Relaxed structures: Immm V3B4(001) on Pm-3m BaSnO3(100)

2 cells of V3B4(001) on 1 of BaSnO3(100), with [1-10] along [010]; the film is strained by −1.7% and −3.5% in the plane and +1.1% along its normal. The learned potential PET-MAD placed the film on the substrate, for up to three pairs of terminations. DFT then relaxed up to 6 Å on each side of the interface, with the rest of the substrate held and the rest of the film rigid, and the same atoms of each slab alone.

The interface (16 B, 5 Ba, 15 O, 5 Sn and 12 V atoms), relaxed in r2SCAN+rVV10:
53
Lattice="4.1233 0 0 0 4.1233 0 0 0 46.08" pbc="T T F"
O 2.059 2.06 7.014
Ba 0.001 4.122 7.138
O 0 2.06 9.074
Sn 2.061 2.059 9.053
O 2.062 4.122 9.074
O 2.061 2.062 11.123
Ba 4.121 4.12 11.152
O 2.062 0 13.187
O 0 2.062 13.187
Sn 2.062 2.062 13.187
Ba 0 0 15.248
O 2.062 2.062 15.248
O 2.062 0 17.31
O 0 2.062 17.31
Sn 2.062 2.062 17.31
Ba 0 0 19.371
O 2.062 2.062 19.371
Sn 2.062 2.062 21.426
O 2.062 0 21.458
O 0 2.062 21.458
Ba 0 0 23.483
O 2.061 2.061 23.5
Sn 2.061 2.062 25.556
O 4.123 2.071 25.608
O 2.064 4.122 25.608
V 2.066 0.019 27.655
V 0.005 2.079 27.654
B 0.005 0.018 28.32
B 2.066 2.08 28.335
B 1.035 1.048 29.245
B 3.098 3.112 29.244
V 3.094 1.053 30.137
V 1.039 3.107 30.137
B 1.036 1.049 30.995
B 3.097 3.111 30.995
B 0.005 0.018 31.933
B 2.067 2.08 31.936
V 2.067 0.018 32.629
V 0.005 2.08 32.629
V 0.004 0.019 34.264
V 2.066 2.08 34.264
B 2.066 0.018 34.964
B 0.004 2.08 34.964
B 3.096 1.048 35.9
B 1.035 3.11 35.9
V 1.035 1.049 36.736
V 3.097 3.11 36.736
B 3.098 1.048 37.64
B 1.036 3.11 37.64
B 2.068 0.017 38.605
B 0.006 2.079 38.605
V 0.006 0.019 39.165
V 2.067 2.08 39.165

The slab of Pm-3m BaSnO3(100) alone (5 Ba, 15 O and 5 Sn atoms), relaxed in r2SCAN+rVV10:
25
Lattice="4.1233 0 0 0 4.1233 0 0 0 32" pbc="T T F"
O 2.059 2.06 6.742
Ba 0.001 4.122 6.866
O 0 2.06 8.802
Sn 2.061 2.059 8.781
O 2.062 4.122 8.802
O 2.061 2.062 10.851
Ba 4.121 4.12 10.88
O 2.062 0 12.915
O 0 2.062 12.915
Sn 2.062 2.062 12.915
Ba 0 0 14.976
O 2.062 2.062 14.976
O 2.062 0 17.038
O 0 2.062 17.038
Sn 2.062 2.062 17.038
Ba 0 0 19.099
O 2.062 2.062 19.099
O 2.062 0.001 21.162
O 0 2.062 21.161
Sn 2.062 2.062 21.153
O 2.062 2.063 23.216
Ba 0 0.001 23.26
Sn 2.062 2.063 25.235
O 2.062 0.001 25.251
O 0 2.063 25.251

The strained slab of Immm V3B4(001) alone (16 B and 12 V atoms), relaxed in r2SCAN+rVV10:
28
Lattice="4.1233 0 0 0 4.1233 0 0 0 25.6" pbc="T T F"
V 2.065 0.018 7.037
V 0.004 2.079 7.037
B 0.004 0.018 7.657
B 2.065 2.079 7.657
B 1.035 1.048 8.592
B 3.096 3.11 8.592
V 3.096 1.048 9.488
V 1.035 3.11 9.488
B 1.034 1.049 10.343
B 3.096 3.11 10.343
B 0.004 0.018 11.283
B 2.065 2.079 11.283
V 2.065 0.018 11.98
V 0.004 2.079 11.98
V 0.003 0.018 13.615
V 2.065 2.08 13.615
B 2.065 0.018 14.314
B 0.003 2.079 14.314
B 3.095 1.048 15.251
B 1.034 3.11 15.251
V 1.034 1.048 16.087
V 3.096 3.11 16.087
B 3.096 1.048 16.991
B 1.035 3.109 16.991
B 2.067 0.017 17.956
B 0.005 2.079 17.956
V 0.005 0.018 18.516
V 2.066 2.08 18.516
